Relaxed structures from a DFT study of the reaction C (adatom) + As (top layer) → C (top layer) + As (adatom) (incorporation of an adatom) on clean Si(001)-2×1, with its top layer of As

They can include metastable forms and reference structures, such as a clean host or a free molecule. Learned potentials proposed many of the starting structures, and made any amorphous part.

A slab (As16CH32Si96), relaxed in r2SCAN+rVV10 with the first 64 atoms held:
145
Lattice="15.3748 0 0 0 15.3748 0 0 0 22.5" pbc="T T F"
H 1.922 0.789 6
H 5.766 0.789 6
H 9.609 0.789 6
H 13.453 0.789 6
H 1.922 3.055 6
H 5.766 3.055 6
H 9.609 3.055 6
H 13.453 3.055 6
H 1.922 4.633 6
H 5.766 4.633 6
H 9.609 4.633 6
H 13.453 4.633 6
H 1.922 6.899 6
H 5.766 6.899 6
H 9.609 6.899 6
H 13.453 6.899 6
H 1.922 8.476 6
H 5.766 8.476 6
H 9.609 8.476 6
H 13.453 8.476 6
H 1.922 10.742 6
H 5.766 10.742 6
H 9.609 10.742 6
H 13.453 10.742 6
H 1.922 12.32 6
H 5.766 12.32 6
H 9.609 12.32 6
H 13.453 12.32 6
H 1.922 14.586 6
H 5.766 14.586 6
H 9.609 14.586 6
H 13.453 14.586 6
Si 1.922 1.922 6.968
Si 5.766 1.922 6.968
Si 9.609 1.922 6.968
Si 13.453 1.922 6.968
Si 1.922 5.766 6.968
Si 5.766 5.766 6.968
Si 9.609 5.766 6.968
Si 13.453 5.766 6.968
Si 1.922 9.609 6.968
Si 5.766 9.609 6.968
Si 9.609 9.609 6.968
Si 13.453 9.609 6.968
Si 1.922 13.453 6.968
Si 5.766 13.453 6.968
Si 9.609 13.453 6.968
Si 13.453 13.453 6.968
Si 0 1.922 8.327
Si 3.844 1.922 8.327
Si 7.687 1.922 8.327
Si 11.531 1.922 8.327
Si 0 5.766 8.327
Si 3.844 5.766 8.327
Si 7.687 5.766 8.327
Si 11.531 5.766 8.327
Si 0 9.609 8.327
Si 3.844 9.609 8.327
Si 7.687 9.609 8.327
Si 11.531 9.609 8.327
Si 0 13.453 8.327
Si 3.844 13.453 8.327
Si 7.687 13.453 8.327
Si 11.531 13.453 8.327
Si 7.64 0 9.682
Si 11.576 0 9.678
Si 15.331 0.001 9.682
Si 3.848 3.834 9.668
Si 7.621 3.842 9.682
Si 15.297 3.842 9.68
Si 11.53 3.852 9.706
Si 3.915 7.679 9.707
Si 7.662 7.684 9.7
Si 11.579 7.692 9.681
Si 15.334 7.691 9.679
Si 3.919 11.523 9.697
Si 7.651 11.534 9.679
Si 11.606 11.539 9.664
Si 15.36 11.537 9.674
Si 3.883 15.37 9.682
Si 9.61 0.014 10.921
Si 1.884 3.832 10.923
Si 1.925 7.697 10.923
Si 9.63 7.733 10.949
Si 1.947 11.527 10.932
Si 9.637 11.585 10.882
Si 1.92 15.369 10.933
Si 9.553 3.864 10.98
Si 13.452 0.014 11.146
Si 5.721 3.76 11.113
Si 13.456 7.708 11.149
Si 13.486 11.557 11.125
Si 5.759 15.332 11.149
Si 13.419 3.867 11.162
Si 5.813 7.648 11.213
Si 5.803 11.473 11.188
Si 1.898 1.915 12.227
Si 9.593 1.92 12.236
Si 1.802 5.767 12.191
Si 1.965 9.608 12.233
Si 9.667 9.704 12.186
Si 1.937 13.447 12.231
Si 9.627 13.472 12.216
Si 9.616 5.805 12.257
Si 5.602 5.626 12.535
Si 13.504 9.651 12.532
Si 5.731 1.867 12.568
Si 13.432 1.936 12.564
Si 13.407 5.796 12.583
Si 5.784 13.415 12.577
Si 13.47 13.469 12.556
Si 5.881 9.558 12.661
Si 7.83 1.786 13.728
Si 0.145 1.915 13.74
Si 3.641 1.913 13.748
Si 3.529 5.751 13.692
Si 0.201 9.62 13.728
Si 11.438 9.743 13.676
Si 0.182 13.449 13.74
Si 3.687 13.441 13.749
Si 7.888 13.399 13.743
Si 11.381 13.494 13.729
Si 11.341 1.941 13.752
Si 0.107 5.774 13.751
Si 11.334 5.832 13.768
Si 3.719 9.59 13.752
Si 8.045 9.596 13.843
Si 8.186 6.545 13.942
C 8.747 8.067 14.613
As 6.517 5.237 14.786
As 10.662 7.9 15.067
As 10.895 0.014 15.171
As 0.593 3.838 15.162
As 3.142 3.849 15.158
As 10.835 3.868 15.159
As 0.625 7.697 15.162
As 3.18 7.659 15.157
As 0.66 11.529 15.169
As 3.217 11.519 15.174
As 8.413 11.56 15.217
As 10.966 11.601 15.167
As 8.335 15.297 15.172
As 0.633 15.369 15.17
As 3.19 15.367 15.175
As 8.295 3.525 15.305

A slab (As16CH32Si96), relaxed in r2SCAN+rVV10 with the first 64 atoms held:
145
Lattice="15.3748 0 0 0 15.3748 0 0 0 22.5" pbc="T T F"
H 1.922 0.789 6
H 5.766 0.789 6
H 9.609 0.789 6
H 13.453 0.789 6
H 1.922 3.055 6
H 5.766 3.055 6
H 9.609 3.055 6
H 13.453 3.055 6
H 1.922 4.633 6
H 5.766 4.633 6
H 9.609 4.633 6
H 13.453 4.633 6
H 1.922 6.899 6
H 5.766 6.899 6
H 9.609 6.899 6
H 13.453 6.899 6
H 1.922 8.476 6
H 5.766 8.476 6
H 9.609 8.476 6
H 13.453 8.476 6
H 1.922 10.742 6
H 5.766 10.742 6
H 9.609 10.742 6
H 13.453 10.742 6
H 1.922 12.32 6
H 5.766 12.32 6
H 9.609 12.32 6
H 13.453 12.32 6
H 1.922 14.586 6
H 5.766 14.586 6
H 9.609 14.586 6
H 13.453 14.586 6
Si 1.922 1.922 6.968
Si 5.766 1.922 6.968
Si 9.609 1.922 6.968
Si 13.453 1.922 6.968
Si 1.922 5.766 6.968
Si 5.766 5.766 6.968
Si 9.609 5.766 6.968
Si 13.453 5.766 6.968
Si 1.922 9.609 6.968
Si 5.766 9.609 6.968
Si 9.609 9.609 6.968
Si 13.453 9.609 6.968
Si 1.922 13.453 6.968
Si 5.766 13.453 6.968
Si 9.609 13.453 6.968
Si 13.453 13.453 6.968
Si 0 1.922 8.327
Si 3.844 1.922 8.327
Si 7.687 1.922 8.327
Si 11.531 1.922 8.327
Si 0 5.766 8.327
Si 3.844 5.766 8.327
Si 7.687 5.766 8.327
Si 11.531 5.766 8.327
Si 0 9.609 8.327
Si 3.844 9.609 8.327
Si 7.687 9.609 8.327
Si 11.531 9.609 8.327
Si 0 13.453 8.327
Si 3.844 13.453 8.327
Si 7.687 13.453 8.327
Si 11.531 13.453 8.327
Si 3.883 0.005 9.682
Si 7.64 0 9.682
Si 11.577 0 9.678
Si 15.332 -0.001 9.682
Si 7.651 3.841 9.68
Si 11.605 3.836 9.664
Si 15.36 3.838 9.674
Si 3.919 3.852 9.697
Si 3.915 7.696 9.707
Si 7.662 7.691 9.699
Si 11.579 7.683 9.681
Si 15.334 7.683 9.679
Si 3.849 11.541 9.668
Si 7.621 11.533 9.683
Si 11.53 11.522 9.706
Si 15.297 11.533 9.68
Si 1.92 0.006 10.933
Si 1.947 3.848 10.932
Si 9.637 3.789 10.882
Si 9.63 7.641 10.948
Si 1.925 7.678 10.923
Si 1.884 11.543 10.923
Si 9.611 15.36 10.921
Si 9.553 11.511 10.981
Si 5.759 0.043 11.149
Si 13.486 3.817 11.125
Si 13.455 7.667 11.149
Si 5.72 11.615 11.113
Si 13.453 15.361 11.146
Si 5.803 3.902 11.188
Si 5.813 7.728 11.213
Si 13.42 11.508 11.162
Si 1.938 1.927 12.231
Si 9.627 1.902 12.216
Si 9.669 5.67 12.186
Si 1.965 5.766 12.233
Si 1.802 9.608 12.191
Si 1.898 13.459 12.227
Si 9.592 13.455 12.236
Si 9.618 9.568 12.256
Si 13.504 5.724 12.531
Si 5.601 9.749 12.534
Si 13.47 1.906 12.556
Si 5.785 1.961 12.577
Si 13.407 9.579 12.584
Si 13.433 13.439 12.564
Si 5.732 13.508 12.567
Si 5.881 5.818 12.662
Si 0.183 1.926 13.74
Si 3.687 1.933 13.749
Si 11.381 1.88 13.728
Si 7.889 1.976 13.743
Si 11.439 5.632 13.676
Si 0.201 5.755 13.728
Si 3.529 9.623 13.692
Si 0.146 13.46 13.74
Si 3.642 13.461 13.748
Si 7.83 13.59 13.729
Si 3.719 5.784 13.752
Si 8.047 5.78 13.843
Si 11.335 9.542 13.768
Si 0.108 9.601 13.751
Si 11.341 13.434 13.752
Si 8.192 8.831 13.944
C 8.75 7.308 14.612
As 6.516 10.135 14.781
As 10.664 7.474 15.069
As 0.634 0.006 15.17
As 3.191 0.007 15.175
As 8.336 0.078 15.173
As 0.66 3.847 15.169
As 8.413 3.815 15.216
As 10.967 3.774 15.166
As 3.217 3.856 15.174
As 0.624 7.678 15.162
As 3.179 7.715 15.156
As 0.594 11.537 15.162
As 3.143 11.525 15.158
As 10.836 11.506 15.158
As 10.895 15.361 15.171
As 8.295 11.849 15.304

A slab (As16CH32Si96), relaxed in r2SCAN+rVV10 with the first 64 atoms held:
145
Lattice="15.3748 0 0 0 15.3748 0 0 0 22.5" pbc="T T F"
H 1.922 0.789 6
H 5.766 0.789 6
H 9.609 0.789 6
H 13.453 0.789 6
H 1.922 3.055 6
H 5.766 3.055 6
H 9.609 3.055 6
H 13.453 3.055 6
H 1.922 4.633 6
H 5.766 4.633 6
H 9.609 4.633 6
H 13.453 4.633 6
H 1.922 6.899 6
H 5.766 6.899 6
H 9.609 6.899 6
H 13.453 6.899 6
H 1.922 8.476 6
H 5.766 8.476 6
H 9.609 8.476 6
H 13.453 8.476 6
H 1.922 10.742 6
H 5.766 10.742 6
H 9.609 10.742 6
H 13.453 10.742 6
H 1.922 12.32 6
H 5.766 12.32 6
H 9.609 12.32 6
H 13.453 12.32 6
H 1.922 14.586 6
H 5.766 14.586 6
H 9.609 14.586 6
H 13.453 14.586 6
Si 1.922 1.922 6.968
Si 5.766 1.922 6.968
Si 9.609 1.922 6.968
Si 13.453 1.922 6.968
Si 1.922 5.766 6.968
Si 5.766 5.766 6.968
Si 9.609 5.766 6.968
Si 13.453 5.766 6.968
Si 1.922 9.609 6.968
Si 5.766 9.609 6.968
Si 9.609 9.609 6.968
Si 13.453 9.609 6.968
Si 1.922 13.453 6.968
Si 5.766 13.453 6.968
Si 9.609 13.453 6.968
Si 13.453 13.453 6.968
Si 0 1.922 8.327
Si 3.844 1.922 8.327
Si 7.687 1.922 8.327
Si 11.531 1.922 8.327
Si 0 5.766 8.327
Si 3.844 5.766 8.327
Si 7.687 5.766 8.327
Si 11.531 5.766 8.327
Si 0 9.609 8.327
Si 3.844 9.609 8.327
Si 7.687 9.609 8.327
Si 11.531 9.609 8.327
Si 0 13.453 8.327
Si 3.844 13.453 8.327
Si 7.687 13.453 8.327
Si 11.531 13.453 8.327
Si 3.888 0.002 9.686
Si 7.642 0 9.687
Si 11.564 0 9.691
Si 15.327 -0.001 9.686
Si 3.9 3.847 9.688
Si 7.658 3.848 9.693
Si 11.57 3.846 9.688
Si 15.348 3.838 9.673
Si 3.875 7.686 9.669
Si 7.645 7.69 9.685
Si 11.588 7.689 9.671
Si 15.336 7.687 9.676
Si 3.878 11.534 9.678
Si 7.653 11.524 9.696
Si 11.558 11.525 9.695
Si 15.329 11.533 9.678
Si 1.919 0.001 10.932
Si 1.932 3.843 10.932
Si 1.919 7.686 10.93
Si 9.629 7.7 10.916
Si 1.914 11.534 10.931
Si 9.616 3.866 10.968
Si 9.606 11.49 10.985
Si 9.599 15.37 10.952
Si 13.472 3.818 11.121
Si 5.74 7.697 11.125
Si 13.463 7.675 11.136
Si 5.753 11.544 11.137
Si 13.449 11.534 11.138
Si 5.766 0.011 11.159
Si 5.78 3.864 11.163
Si 13.446 15.366 11.155
Si 1.924 1.922 12.229
Si 9.598 1.93 12.246
Si 1.937 5.765 12.227
Si 9.641 5.815 12.249
Si 1.891 9.61 12.222
Si 9.588 13.438 12.249
Si 1.911 13.454 12.228
Si 9.587 9.551 12.305
Si 13.499 5.729 12.517
Si 5.684 9.619 12.526
Si 13.457 9.607 12.534
Si 5.77 1.941 12.576
Si 13.456 1.916 12.565
Si 5.783 5.802 12.566
Si 13.439 13.443 12.573
Si 5.754 13.456 12.565
Si 0.173 1.923 13.743
Si 3.674 1.926 13.744
Si 11.361 1.912 13.745
Si 11.453 5.729 13.72
Si 0.183 5.759 13.733
Si 3.686 5.778 13.742
Si 7.873 6.014 13.742
Si 7.716 9.428 13.742
Si 0.148 9.607 13.741
Si 3.63 9.61 13.736
Si 0.16 13.452 13.743
Si 3.661 13.453 13.741
Si 7.855 1.989 13.771
Si 11.411 9.557 13.79
Si 7.832 13.415 13.759
Si 11.344 13.424 13.758
C 8.088 7.737 14.53
As 0.639 0 15.17
As 3.197 0.001 15.169
As 8.328 0.008 15.181
As 0.65 3.846 15.168
As 3.207 3.851 15.167
As 10.908 3.852 15.158
As 8.36 3.996 15.162
As 0.62 7.683 15.164
As 3.182 7.693 15.167
As 8.315 11.418 15.172
As 0.625 11.529 15.168
As 3.182 11.53 15.167
As 10.864 11.485 15.193
As 10.877 15.363 15.174
As 11.617 7.563 15.263
As 9.309 8.297 15.791

A slab (As16CH32Si96), relaxed in r2SCAN+rVV10 with the first 64 atoms held:
145
Lattice="15.3748 0 0 0 15.3748 0 0 0 22.5" pbc="T T F"
H 1.922 0.789 6
H 5.766 0.789 6
H 9.609 0.789 6
H 13.453 0.789 6
H 1.922 3.055 6
H 5.766 3.055 6
H 9.609 3.055 6
H 13.453 3.055 6
H 1.922 4.633 6
H 5.766 4.633 6
H 9.609 4.633 6
H 13.453 4.633 6
H 1.922 6.899 6
H 5.766 6.899 6
H 9.609 6.899 6
H 13.453 6.899 6
H 1.922 8.476 6
H 5.766 8.476 6
H 9.609 8.476 6
H 13.453 8.476 6
H 1.922 10.742 6
H 5.766 10.742 6
H 9.609 10.742 6
H 13.453 10.742 6
H 1.922 12.32 6
H 5.766 12.32 6
H 9.609 12.32 6
H 13.453 12.32 6
H 1.922 14.586 6
H 5.766 14.586 6
H 9.609 14.586 6
H 13.453 14.586 6
Si 1.922 1.922 6.968
Si 5.766 1.922 6.968
Si 9.609 1.922 6.968
Si 13.453 1.922 6.968
Si 1.922 5.766 6.968
Si 5.766 5.766 6.968
Si 9.609 5.766 6.968
Si 13.453 5.766 6.968
Si 1.922 9.609 6.968
Si 5.766 9.609 6.968
Si 9.609 9.609 6.968
Si 13.453 9.609 6.968
Si 1.922 13.453 6.968
Si 5.766 13.453 6.968
Si 9.609 13.453 6.968
Si 13.453 13.453 6.968
Si 0 1.922 8.327
Si 3.844 1.922 8.327
Si 7.687 1.922 8.327
Si 11.531 1.922 8.327
Si 0 5.766 8.327
Si 3.844 5.766 8.327
Si 7.687 5.766 8.327
Si 11.531 5.766 8.327
Si 0 9.609 8.327
Si 3.844 9.609 8.327
Si 7.687 9.609 8.327
Si 11.531 9.609 8.327
Si 0 13.453 8.327
Si 3.844 13.453 8.327
Si 7.687 13.453 8.327
Si 11.531 13.453 8.327
Si 3.889 0 9.688
Si 7.644 0 9.688
Si 11.564 0 9.693
Si 15.327 0 9.686
Si 3.891 3.844 9.684
Si 7.654 3.848 9.692
Si 11.565 3.848 9.692
Si 15.34 3.84 9.676
Si 3.874 7.687 9.668
Si 7.644 7.688 9.68
Si 11.589 7.688 9.672
Si 15.335 7.687 9.677
Si 3.886 11.532 9.681
Si 7.653 11.526 9.692
Si 11.562 11.526 9.694
Si 15.336 11.534 9.676
Si 1.92 0 10.932
Si 1.925 3.842 10.931
Si 1.92 7.687 10.93
Si 9.626 7.688 10.912
Si 1.922 11.533 10.931
Si 9.608 3.868 10.971
Si 9.605 11.501 10.976
Si 9.599 15.373 10.956
Si 13.463 3.829 11.131
Si 5.743 7.689 11.12
Si 13.464 7.686 11.141
Si 5.763 11.535 11.144
Si 13.459 11.542 11.133
Si 5.769 0.003 11.161
Si 5.77 3.849 11.152
Si 13.446 15.373 11.158
Si 1.92 1.922 12.229
Si 9.596 1.932 12.25
Si 1.925 5.765 12.225
Si 1.916 9.61 12.224
Si 1.917 13.454 12.229
Si 9.624 5.815 12.262
Si 9.617 9.553 12.275
Si 9.594 13.439 12.251
Si 13.483 5.744 12.531
Si 5.755 5.785 12.545
Si 5.733 9.602 12.531
Si 13.476 9.625 12.533
Si 5.767 1.933 12.575
Si 13.449 1.923 12.57
Si 5.763 13.447 12.572
Si 13.445 13.448 12.572
Si 0.17 1.923 13.744
Si 3.671 1.924 13.743
Si 0.176 5.763 13.737
Si 3.674 5.772 13.737
Si 11.429 5.766 13.738
Si 7.823 5.987 13.743
Si 7.786 9.405 13.736
Si 0.169 9.611 13.738
Si 3.663 9.606 13.735
Si 11.425 9.588 13.75
Si 0.167 13.452 13.744
Si 3.668 13.452 13.742
Si 11.355 1.93 13.754
Si 7.849 1.979 13.771
Si 7.844 13.401 13.769
Si 11.351 13.434 13.758
C 8.074 7.701 14.508
As 0.641 0 15.17
As 3.198 0 15.17
As 8.329 0.001 15.184
As 0.646 3.846 15.169
As 3.203 3.849 15.166
As 10.885 3.873 15.17
As 8.339 3.981 15.166
As 0.631 7.687 15.163
As 3.194 7.689 15.164
As 11.534 7.665 15.216
As 8.327 11.399 15.167
As 0.641 11.529 15.168
As 3.198 11.528 15.166
As 10.874 11.489 15.177
As 10.878 15.371 15.177
As 9.178 7.857 16.057
